Relaxed structures: R-3m RbSmO2(0001) on P-3m1 MgCl2(0001)

2 cells of RbSmO2(0001) on 2 of MgCl2(0001), with [11-20] along [11-20]; the film is strained by +1.2% and +1.2% in the plane and −0.5% along its normal. The learned potential PET-MAD placed the film on the substrate, for up to three pairs of terminations. DFT then relaxed up to 6 Å on each side of the interface, with the rest of the substrate held and the rest of the film rigid, and the same atoms of each slab alone.

The interface (16 Cl, 8 Mg, 12 O, 6 Rb and 6 Sm atoms), relaxed in r2SCAN+rVV10:
48
Lattice="3.6148 0 0 0 6.261 0 0 0 56" pbc="T T F"
Cl 1.804 1.04 7.131
Cl 3.611 4.17 7.131
Mg 1.801 3.126 8.509
Mg 3.608 6.256 8.509
Cl 3.61 2.082 9.874
Cl 1.803 5.213 9.874
Cl 1.807 1.044 12.967
Cl 0 4.174 12.967
Mg 0 0 14.333
Mg 1.807 3.13 14.333
Cl 0 2.087 15.699
Cl 1.807 5.218 15.699
Cl 1.807 1.044 18.812
Cl 0 4.174 18.812
Mg 0 0 20.178
Mg 1.807 3.13 20.178
Cl 0 2.087 21.544
Cl 1.807 5.218 21.544
Cl 1.816 1.078 24.588
Cl 0.008 4.216 24.574
Mg 1.817 3.175 25.935
Mg 0.008 0.035 25.965
Cl 0.011 2.133 27.318
Cl 1.816 5.255 27.324
Rb 1.872 3.263 30.284
O 0.068 2.179 31.987
O 1.876 5.139 32.131
Sm 1.876 1.012 33.112
Sm 0.069 4.179 33.289
O 0.069 0.045 34.323
O 1.876 3.078 34.393
Rb 0.07 2.08 36.427
Rb 1.877 5.21 36.427
O 1.877 1.036 38.496
O 0.069 4.166 38.496
Sm 1.877 3.123 39.663
Sm 0.069 6.254 39.663
O 0.07 2.08 40.83
O 1.878 5.21 40.83
Rb 1.877 1.036 42.899
Rb 0.07 4.167 42.899
O 1.874 3.15 44.925
O 0.067 6.207 44.979
Sm 0.067 2.059 46.004
Sm 1.871 5.228 46.135
O 1.877 1.088 47.075
O 0.07 4.078 47.199
Rb 1.877 2.978 48.997

The strained slab of R-3m RbSmO2(0001) alone (12 O, 6 Rb and 6 Sm atoms), relaxed in r2SCAN+rVV10:
24
Lattice="3.6148 0 0 0 6.261 0 0 0 32" pbc="T T F"
Rb 1.882 3.306 6.605
O 0.075 2.214 8.322
O 1.882 5.163 8.473
Sm 1.882 1.042 9.452
Sm 0.075 4.203 9.626
O 0.075 0.077 10.661
O 1.882 3.102 10.736
Rb 0.076 2.107 12.765
Rb 1.883 5.238 12.765
O 1.883 1.063 14.834
O 0.075 4.194 14.834
Sm 0.076 0.02 16.001
Sm 1.883 3.151 16.001
O 0.076 2.107 17.168
O 1.884 5.238 17.168
Rb 1.883 1.064 19.236
Rb 0.076 4.194 19.236
O 1.88 3.177 21.263
O 0.073 6.234 21.316
Sm 0.073 2.086 22.341
Sm 1.877 5.256 22.473
O 1.883 1.115 23.413
O 0.076 4.105 23.537
Rb 1.883 3.006 25.335
